Relaxed surfaces of Ba4GeAs4 (P-43n)

Miller indices refer to the conventional cell with roughly a = 13.4 Å. A slab's termination, or an adsorbate's site, needn't be the most stable one. Unless it was free, the lattice is the bulk crystal's, which may come from another functional.

A (110) slab (64 As, 64 Ba and 16 Ge atoms), relaxed in r2SCAN+rVV10 with the first 90 atoms held:
144
Lattice="13.3976 0 0 0 18.9471 0 0 0 34.7471" pbc="T T F"
Ba 11.472 2.164 12.309
Ba 4.774 7.31 12.309
As 8.109 11.973 12.307
As 1.41 16.447 12.307
Ge 6.699 0 12.637
As 8.125 2.017 12.637
Ba 4.774 2.722 12.637
Ba 11.473 6.751 12.637
As 1.426 7.457 12.637
Ge 0 9.474 12.637
As 1.426 11.49 12.637
Ba 11.473 12.196 12.637
Ba 4.774 16.225 12.637
As 8.125 16.931 12.637
As 1.41 2.5 12.966
As 8.109 6.974 12.966
Ba 4.774 11.637 12.964
Ba 11.472 16.783 12.964
As 5.273 0 14.653
As 11.972 9.474 14.653
Ba 8.624 9.801 14.8
Ba 1.298 14.095 14.767
Ba 7.997 14.326 14.767
Ba 1.925 18.62 14.8
Ge 0 2.368 15.005
As 11.863 4.32 14.962
As 5.164 5.154 14.962
Ge 6.699 7.105 15.005
As 11.987 0.33 15.136
Ba 8.46 4.294 15.094
Ba 1.762 5.18 15.094
As 5.288 9.144 15.136
As 4.698 14.123 15.291
As 11.397 14.298 15.291
Ba 8.624 0 15.359
Ba 1.925 9.474 15.359
Ba 4.937 2.457 16.93
Ba 11.636 7.016 16.93
As 1.535 2.325 16.956
As 8.233 7.149 16.956
Ba 12.099 11.603 17.258
As 8.699 12.128 17.286
As 2.001 16.293 17.286
Ba 5.4 16.817 17.258
Ge 3.349 14.21 17.374
Ge 10.048 14.21 17.374
Ba 5.4 11.603 17.489
As 2.001 12.128 17.461
As 8.699 16.293 17.461
Ba 12.099 16.817 17.489
As 8.233 2.325 17.791
Ba 11.636 2.457 17.817
Ba 4.937 7.016 17.817
As 1.535 7.149 17.791
Ba 1.925 0 19.388
Ba 8.624 9.474 19.388
As 11.397 14.123 19.456
As 4.698 14.298 19.456
As 5.288 0.33 19.611
As 11.987 9.144 19.611
Ge 6.699 2.368 19.742
Ba 1.762 4.294 19.653
Ba 8.46 5.18 19.653
Ge 0 7.105 19.742
As 5.164 4.32 19.785
As 11.863 5.154 19.785
Ba 1.925 9.801 19.947
Ba 8.624 18.62 19.947
Ba 7.997 14.095 19.98
Ba 1.298 14.326 19.98
As 11.972 0 20.094
As 5.273 9.474 20.094
As 8.109 2.5 21.781
As 1.41 6.974 21.781
Ba 11.472 11.637 21.783
Ba 4.774 16.783 21.783
Ge 0 0 22.11
As 1.426 2.017 22.11
Ba 11.473 2.722 22.11
Ba 4.774 6.751 22.11
As 8.125 7.457 22.11
Ge 6.699 9.474 22.11
As 8.125 11.49 22.11
Ba 4.774 12.196 22.11
Ba 11.473 16.225 22.11
As 1.426 16.931 22.11
Ba 4.774 2.164 22.438
Ba 11.472 7.31 22.438
As 1.41 11.973 22.44
As 8.109 16.447 22.44
As 8.338 4.91 7.502
Ba 10.801 6.752 8.073
Ba 5.934 2.613 8.166
As 8.155 11.912 8.303
Ba 11.215 12.096 8.428
Ba 4.559 16.41 8.396
As 1.522 16.491 8.364
Ge 9.74 3.342 8.571
As 3.125 3.095 9.172
Ge 6.362 11.892 9.908
Ba 8.851 0.056 10.081
As 4.557 4.827 10.112
Ba 2.006 9.441 10.095
Ge 13.24 16.572 10.098
As 11.166 4.631 10.176
As 5.185 9.825 10.213
Ba 1.698 13.917 10.347
As 5.073 13.911 10.312
As 12.001 18.615 10.268
Ba 1.868 0.287 10.365
As 12.003 9.44 10.38
Ba 8.377 14.504 10.381
As 11.803 14.527 10.351
As 5.465 18.916 10.423
Ba 8.406 9.418 10.536
Ba 1.096 4.8 10.655
Ba 7.768 4.746 10.833
Ba 1.069 4.746 23.914
Ba 7.795 4.8 24.092
Ba 1.708 9.418 24.212
As 12.164 18.916 24.324
Ba 8.567 0.287 24.382
As 5.305 9.44 24.367
Ba 8.397 13.917 24.4
As 11.772 13.911 24.435
Ba 1.678 14.504 24.366
As 5.105 14.527 24.396
As 11.884 9.825 24.534
As 5.302 18.615 24.479
As 4.467 4.631 24.571
As 11.256 4.827 24.635
Ge 6.541 16.572 24.649
Ba 2.152 0.056 24.666
Ba 8.705 9.441 24.652
Ge 13.061 11.892 24.839
As 9.824 3.095 25.575
Ge 3.042 3.342 26.176
Ba 4.517 12.096 26.319
As 1.456 11.912 26.444
Ba 11.257 16.41 26.351
As 8.221 16.491 26.383
Ba 12.633 2.613 26.581
Ba 4.103 6.752 26.675
As 1.639 4.91 27.245

A (100) slab (32 As, 32 Ba and 8 Ge atoms), relaxed in r2SCAN+rVV10 with the first 20 atoms held:
72
Lattice="13.3976 0 0 0 13.3976 0 0 0 29.1976" pbc="T T F"
Ge 6.699 0 13.25
As 8.109 1.535 14.599
As 5.288 11.863 14.599
Ba 11.473 1.925 14.674
Ba 7.997 4.937 14.674
Ba 5.4 8.46 14.674
Ba 1.925 11.473 14.674
Ba 1.298 4.774 14.838
Ba 12.099 8.624 14.838
As 11.397 5.288 15.065
As 2.001 8.109 15.065
As 1.426 1.426 15.173
As 4.698 5.164 15.189
As 8.699 8.233 15.189
As 11.972 11.972 15.173
Ba 4.774 1.762 15.301
Ba 8.624 11.636 15.301
Ge 0 0 16.599
Ge 3.349 6.699 16.599
Ge 10.048 6.699 16.599
Ba 4.825 8.713 7.977
Ba 1.89 11.986 8.022
As 5.185 11.979 8.028
Ba 11.878 1.267 8.067
Ba 8.638 4.979 8.064
Ba 1.912 5.361 8.194
Ba 11.563 8.078 8.173
As 11.96 4.678 8.374
As 5.32 5.181 8.44
As 1.429 8.657 8.408
As 1.54 1.963 8.527
As 8.167 8.112 8.47
As 11.866 11.428 8.478
Ba 4.828 1.737 8.597
Ba 8.298 11.385 8.559
Ge 0.002 3.369 9.93
Ge 6.66 6.693 9.886
Ge 0.006 10.07 9.905
Ba 4.905 11.466 11.212
As 11.851 1.976 11.278
As 8.144 5.27 11.286
As 5.267 8.119 11.284
As 1.515 11.41 11.322
Ba 8.48 1.982 11.374
As 1.418 4.715 11.417
As 11.976 8.687 11.403
Ba 11.484 5.423 11.692
Ba 1.917 8.014 11.688
As 5.198 1.434 11.848
Ba 4.78 4.753 11.833
Ba 8.617 8.625 11.848
As 8.239 12.039 11.815
Ba 11.614 12.068 11.839
Ba 1.764 1.292 11.869
Ba 8.793 1.963 17.857
Ba 4.758 11.61 17.898
As 12.034 1.488 17.999
As 8.668 5.242 17.99
As 4.729 8.186 17.982
As 1.364 11.915 18.017
As 1.984 5.248 18.083
As 11.417 8.161 18.078
Ba 1.334 8.579 18.33
Ba 12.075 4.867 18.374
As 5.205 1.402 18.475
Ba 1.94 1.82 18.526
Ba 5.395 4.866 18.547
Ba 8.013 8.481 18.493
As 7.968 11.811 18.531
Ba 11.401 11.647 18.589
Ge 6.903 0.23 19.761
As 8.155 1.542 21.095

A (210) slab (64 As, 64 Ba and 16 Ge atoms), relaxed in r2SCAN+rVV10 with the first 56 atoms held:
144
Lattice="13.3976 0 0 0 29.958 0 0 0 28.586" pbc="T T F"
Ge 0 5.992 11.999
Ge 0 13.481 11.999
Ge 3.349 20.971 11.999
Ge 10.048 20.971 11.999
Ge 0 28.46 11.999
Ba 8.624 15.84 12.412
As 8.109 8.467 12.477
As 11.987 15.457 12.519
As 11.863 0.367 12.575
As 1.426 7.905 12.637
As 2.001 22.974 12.574
Ba 8.46 0.3 12.692
As 8.699 22.918 12.741
Ba 5.4 23.48 12.713
As 5.164 1.159 12.838
Ba 11.473 8.574 12.86
Ba 12.099 23.407 12.933
Ba 1.762 1.141 12.972
Ba 4.774 7.941 12.994
Ba 1.925 15.974 13.046
As 5.273 15.617 13.082
Ge 6.699 2.996 13.497
As 1.535 27.802 13.836
As 11.972 5.354 13.912
As 1.41 12.712 13.892
As 11.397 20.229 13.947
Ba 4.937 27.936 13.853
As 4.698 20.395 14.002
Ba 4.774 12.396 14.134
Ba 8.624 5.618 14.155
As 5.288 4.889 14.266
As 8.125 13.066 14.357
Ba 7.997 20.036 14.435
Ba 1.298 20.256 14.509
Ba 1.925 5.131 14.581
Ba 11.472 12.823 14.621
As 8.233 27.538 14.628
Ba 11.636 27.655 14.694
Ge 6.699 14.979 14.995
Ba 11.636 2.303 15.295
As 8.233 2.42 15.362
Ba 11.472 17.135 15.368
Ba 1.925 24.827 15.408
Ba 1.298 9.702 15.481
Ba 7.997 9.922 15.554
As 8.125 16.892 15.632
As 5.288 25.069 15.723
Ba 8.624 24.34 15.834
Ba 4.774 17.562 15.856
As 4.698 9.563 15.987
As 11.397 9.729 16.043
Ba 4.937 2.022 16.136
As 1.41 17.246 16.098
As 11.972 24.604 16.077
As 1.535 2.156 16.153
Ge 6.699 26.962 16.493
As 1.408 24.424 8.106
Ba 4.596 24.242 8.221
As 8.124 24.915 8.343
Ba 11.697 24.557 8.587
Ge 7.069 26.8 9.178
Ba 11.397 14.074 9.496
Ba 1.361 21.614 9.488
Ba 11.469 29.022 9.509
Ba 1.861 6.748 9.566
Ba 8.055 21.79 9.599
As 8.062 28.872 9.63
As 8.133 14.238 9.665
As 5.283 7.031 9.808
Ba 8.561 6.457 10.008
Ba 4.786 29.458 9.953
As 11.981 6.562 10.089
Ba 5.001 13.933 10.138
As 1.435 14.077 10.127
As 4.791 21.544 10.062
As 11.429 21.696 10.089
As 1.352 29.254 10.146
Ge 6.479 9.033 10.431
As 5.235 26.359 10.737
Ba 1.878 25.96 10.806
Ba 4.831 4.08 11.097
Ba 1.669 10.9 11.074
Ba 11.58 3.456 11.19
As 5.072 10.841 11.185
Ba 12.129 18.549 11.155
Ba 5.397 18.504 11.29
As 8.702 19.051 11.304
As 1.503 4.106 11.38
Ba 8.444 11.616 11.376
As 11.925 26.489 11.42
As 8.145 3.531 11.54
As 11.847 11.591 11.488
As 2.032 18.969 11.474
Ba 8.731 25.996 11.763
Ba 4.607 22.089 16.791
As 5.219 14.358 16.928
Ba 1.783 28.856 16.969
Ba 1.911 13.963 17.073
As 5.185 28.773 17.103
Ba 12.09 6.54 17.195
Ba 5.392 6.442 17.336
As 8.693 6.996 17.303
Ba 11.464 21.342 17.333
Ba 8.387 29.634 17.325
As 11.95 29.587 17.407
As 1.964 6.938 17.452
As 11.952 14.489 17.484
As 1.381 22.048 17.463
Ba 8.592 14.089 17.632
As 8.038 21.532 17.695
Ge 13.236 1.602 17.922
Ge 3.368 8.965 17.966
Ge 10.066 8.989 17.982
Ge 13.374 16.449 17.998
Ge 13.345 24.017 17.984
Ba 8.575 3.902 18.361
As 8.163 26.435 18.441
As 1.941 10.928 18.522
As 11.825 18.345 18.525
Ba 8.43 18.272 18.612
As 1.499 25.894 18.609
As 12.096 3.475 18.66
As 8.649 10.888 18.681
Ba 5.352 11.433 18.713
As 5.499 3.573 18.824
As 5.043 19.15 18.84
Ba 11.584 26.611 18.846
Ba 2.313 3.98 18.934
Ba 12.068 11.412 18.852
Ba 1.643 19.019 18.939
Ba 4.814 26.036 18.923
Ge 6.277 21.081 19.337
As 11.399 8.323 19.927
As 1.41 15.88 19.889
Ba 5.02 16 19.882
As 11.936 23.489 19.929
As 4.667 8.431 19.957
Ba 8.55 23.654 20.06
As 5.269 22.992 20.245
Ba 7.98 8.233 20.315
Ba 1.305 8.387 20.341
As 8.117 15.697 20.35
Ba 1.801 23.26 20.442
Ba 11.369 15.849 20.522

A (210) slab (64 As, 64 Ba and 16 Ge atoms), relaxed in r2SCAN+rVV10 with the first 56 atoms held:
144
Lattice="13.3976 0 0 0 29.958 0 0 0 28.586" pbc="T T F"
Ge 0 5.992 11.999
Ge 0 13.481 11.999
Ge 3.349 20.971 11.999
Ge 10.048 20.971 11.999
Ge 0 28.46 11.999
Ba 8.624 15.84 12.412
As 8.109 8.467 12.477
As 11.987 15.457 12.519
As 11.863 0.367 12.575
As 1.426 7.905 12.637
As 2.001 22.974 12.574
Ba 8.46 0.3 12.692
As 8.699 22.918 12.741
Ba 5.4 23.48 12.713
As 5.164 1.159 12.838
Ba 11.473 8.574 12.86
Ba 12.099 23.407 12.933
Ba 1.762 1.141 12.972
Ba 4.774 7.941 12.994
Ba 1.925 15.974 13.046
As 5.273 15.617 13.082
Ge 6.699 2.996 13.497
As 1.535 27.802 13.836
As 11.972 5.354 13.912
As 1.41 12.712 13.892
As 11.397 20.229 13.947
Ba 4.937 27.936 13.853
As 4.698 20.395 14.002
Ba 4.774 12.396 14.134
Ba 8.624 5.618 14.155
As 5.288 4.889 14.266
As 8.125 13.066 14.357
Ba 7.997 20.036 14.435
Ba 1.298 20.256 14.509
Ba 1.925 5.131 14.581
Ba 11.472 12.823 14.621
As 8.233 27.538 14.628
Ba 11.636 27.655 14.694
Ge 6.699 14.979 14.995
Ba 11.636 2.303 15.295
As 8.233 2.42 15.362
Ba 11.472 17.135 15.368
Ba 1.925 24.827 15.408
Ba 1.298 9.702 15.481
Ba 7.997 9.922 15.554
As 8.125 16.892 15.632
As 5.288 25.069 15.723
Ba 8.624 24.34 15.834
Ba 4.774 17.562 15.856
As 4.698 9.563 15.987
As 11.397 9.729 16.043
Ba 4.937 2.022 16.136
As 1.41 17.246 16.098
As 11.972 24.604 16.077
As 1.535 2.156 16.153
Ge 6.699 26.962 16.493
As 1.403 24.406 8.1
Ba 4.608 24.239 8.227
As 8.109 24.901 8.343
Ba 11.677 24.566 8.598
Ge 7.064 26.793 9.183
Ba 11.405 14.08 9.496
Ba 1.358 21.609 9.495
Ba 11.471 29.041 9.516
Ba 1.86 6.743 9.562
Ba 8.055 21.785 9.6
As 8.059 28.862 9.622
As 8.132 14.274 9.665
As 5.262 7.037 9.817
Ba 8.553 6.473 10.008
Ba 4.779 29.462 9.959
As 11.982 6.567 10.087
Ba 4.99 13.916 10.145
As 1.433 14.084 10.129
As 4.788 21.539 10.061
As 11.428 21.693 10.086
As 1.348 29.239 10.131
Ge 6.477 9.047 10.402
As 5.227 26.356 10.734
Ba 1.873 25.967 10.81
Ba 4.83 4.086 11.097
Ba 1.666 10.889 11.07
Ba 11.573 3.463 11.199
As 5.055 10.839 11.211
Ba 12.123 18.546 11.154
Ba 5.398 18.501 11.284
As 8.701 19.05 11.306
As 1.501 4.106 11.377
Ba 8.433 11.606 11.363
As 11.926 26.484 11.404
As 8.142 3.532 11.538
As 11.84 11.599 11.488
As 2.03 18.97 11.471
Ba 8.733 26.001 11.769
Ba 4.602 22.094 16.791
As 5.221 14.362 16.934
Ba 1.749 28.903 16.999
Ba 1.908 13.961 17.071
As 5.184 28.772 17.1
Ba 12.078 6.524 17.185
Ba 5.373 6.44 17.328
As 8.676 7.011 17.312
Ba 11.467 21.35 17.336
Ba 8.423 29.629 17.308
As 11.895 29.564 17.339
As 1.956 6.938 17.459
As 11.955 14.491 17.486
As 1.378 22.047 17.462
Ba 8.594 14.086 17.628
As 8.041 21.524 17.699
Ge 13.245 1.535 18.029
Ge 3.363 8.963 17.966
Ge 10.066 8.992 17.98
Ge 13.378 16.453 17.998
Ge 13.342 24.023 17.987
Ba 8.582 3.915 18.352
As 8.154 26.423 18.441
As 11.977 3.457 18.519
As 1.945 10.927 18.534
As 11.825 18.343 18.528
Ba 8.431 18.273 18.613
As 1.499 25.889 18.608
As 8.651 10.895 18.685
Ba 5.351 11.436 18.708
As 5.452 3.593 18.842
As 5.048 19.144 18.837
Ba 11.578 26.63 18.837
Ba 2.208 3.907 18.897
Ba 12.07 11.411 18.85
Ba 1.644 19.028 18.941
Ba 4.805 26.043 18.918
Ge 6.273 21.083 19.332
As 11.394 8.333 19.93
As 1.413 15.881 19.888
Ba 5.008 16.006 19.877
As 11.932 23.487 19.929
As 4.667 8.438 19.96
Ba 8.55 23.657 20.06
As 5.264 22.984 20.247
Ba 7.984 8.238 20.316
Ba 1.297 8.37 20.34
As 8.119 15.688 20.353
Ba 1.793 23.264 20.445
Ba 11.386 15.846 20.521

A (211) slab (64 As, 64 Ba and 16 Ge atoms), relaxed in r2SCAN+rVV10 with the first 72 atoms held:
144
Lattice="18.9471 0 0 0 23.2054 0 0 0 29.4453" pbc="T T F"
Ba 14.095 2.489 12.159
As 14.298 8.28 12.228
Ba 4.853 14.091 12.159
As 4.649 19.883 12.228
Ge 9.474 0 12.329
Ba 5.18 3.023 12.348
Ba 9.474 3.334 12.329
Ge 14.21 5.801 12.329
As 9.474 9.133 12.329
Ge 9.474 11.603 12.329
Ba 13.767 14.626 12.348
Ba 9.474 14.937 12.329
Ge 4.737 17.404 12.329
As 9.474 20.736 12.329
As 4.32 8.818 12.418
As 14.628 20.421 12.418
As 0.33 8.747 12.621
As 18.618 20.35 12.621
Ba 18.62 2.878 12.652
Ba 0.328 14.481 12.652
As 2.5 1.083 13.29
As 16.447 12.686 13.29
Ba 7.016 7.08 13.37
Ba 11.931 18.683 13.37
As 7.457 0.823 13.493
As 11.49 0.823 13.493
As 7.457 12.426 13.493
As 11.49 12.426 13.493
As 16.447 0.545 13.671
Ge 2.368 9.669 13.696
As 2.5 12.148 13.671
Ge 16.579 21.272 13.696
Ba 2.457 6.356 13.881
Ba 11.603 7.08 13.937
Ba 16.49 17.959 13.881
Ba 7.344 18.683 13.937
Ba 16.817 6.891 14.07
Ba 2.13 18.494 14.07
As 14.123 4.88 14.633
Ba 14.095 10.613 14.619
As 4.825 16.482 14.633
Ba 4.853 22.216 14.619
As 5.154 4.88 15.203
As 9.144 5.094 15.204
Ba 5.18 10.613 15.186
Ba 18.62 10.948 15.15
As 13.793 16.482 15.203
As 9.803 16.697 15.204
Ba 13.767 22.216 15.186
Ba 0.328 22.55 15.15
As 0 4.691 15.47
Ba 9.474 10.491 15.472
As 0 16.294 15.47
Ba 9.474 22.094 15.472
Ba 11.637 3.023 16.038
Ba 7.31 14.626 16.038
As 2.325 8.962 16.076
As 16.622 20.564 16.076
Ba 2.722 2.756 16.227
Ba 16.225 2.756 16.227
Ba 2.722 14.359 16.227
Ba 16.225 14.359 16.227
Ba 7.31 2.489 16.416
Ge 7.105 5.801 16.431
Ba 11.637 14.091 16.416
Ge 11.842 17.404 16.431
As 7.149 8.28 16.558
As 16.293 8.962 16.647
As 11.798 19.883 16.558
As 2.654 20.564 16.647
As 12.128 8.818 16.748
As 6.819 20.421 16.748
Ba 2.337 2.981 8.26
Ba 16.61 14.583 8.26
Ba 14.193 6.454 9.385
Ba 4.754 18.057 9.385
As 4.327 1 9.777
As 0.348 1.097 9.841
As 14.62 12.603 9.777
As 18.599 12.7 9.841
As 9.566 0.867 10.081
As 9.382 12.47 10.081
Ba 1.959 10.675 10.725
Ba 12.094 10.707 10.684
Ba 6.853 22.309 10.684
Ba 16.988 22.278 10.725
Ba 6.972 10.442 10.865
Ba 11.975 22.045 10.865
Ba 16.713 10.232 11.034
Ba 2.234 21.835 11.034
Ge 2.394 1.87 11.05
As 2.428 4.324 11.099
Ge 16.553 13.473 11.05
As 16.52 15.926 11.099
As 16.202 4.93 11.21
As 12.131 5.055 11.216
As 2.745 16.533 11.21
As 6.816 16.658 11.216
As 4.854 0.563 17.622
As 14.093 12.166 17.622
Ge 18.941 3.908 17.743
Ba 18.905 7.188 17.715
Ge 0.006 15.51 17.743
Ba 0.042 18.79 17.715
Ba 4.331 6.74 17.795
Ge 14.194 9.675 17.76
Ba 14.617 18.343 17.795
Ge 4.753 21.278 17.76
As 13.733 1.052 17.86
Ba 14.337 6.429 17.882
As 5.214 12.655 17.86
Ba 4.61 18.032 17.882
As 0.101 1.462 17.976
Ba 9.874 6.675 17.974
As 18.846 13.065 17.976
Ba 9.073 18.278 17.974
As 9.7 0.943 18.095
As 9.247 12.546 18.095
As 7.115 5.022 18.75
As 11.832 16.625 18.75
As 1.968 4.872 18.901
As 16.979 16.474 18.901
As 16.915 4.646 19.019
As 2.032 16.249 19.019
Ge 11.759 1.893 19.084
As 11.894 4.383 19.072
Ge 7.188 13.496 19.084
As 7.053 15.986 19.072
Ba 16.618 11.028 19.214
Ba 2.329 22.631 19.214
Ba 6.934 10.358 19.276
Ba 12.013 21.96 19.276
Ba 11.797 10.835 19.437
Ba 7.15 22.438 19.437
As 14.284 8.953 20.08
As 4.663 20.556 20.08
Ba 14.417 2.862 20.454
Ba 9.265 3.243 20.497
Ba 4.53 14.465 20.454
Ba 9.683 14.846 20.497
Ba 0.191 3.231 20.719
Ba 18.756 14.833 20.719
As 11.747 1.175 21.404
As 7.2 12.778 21.404
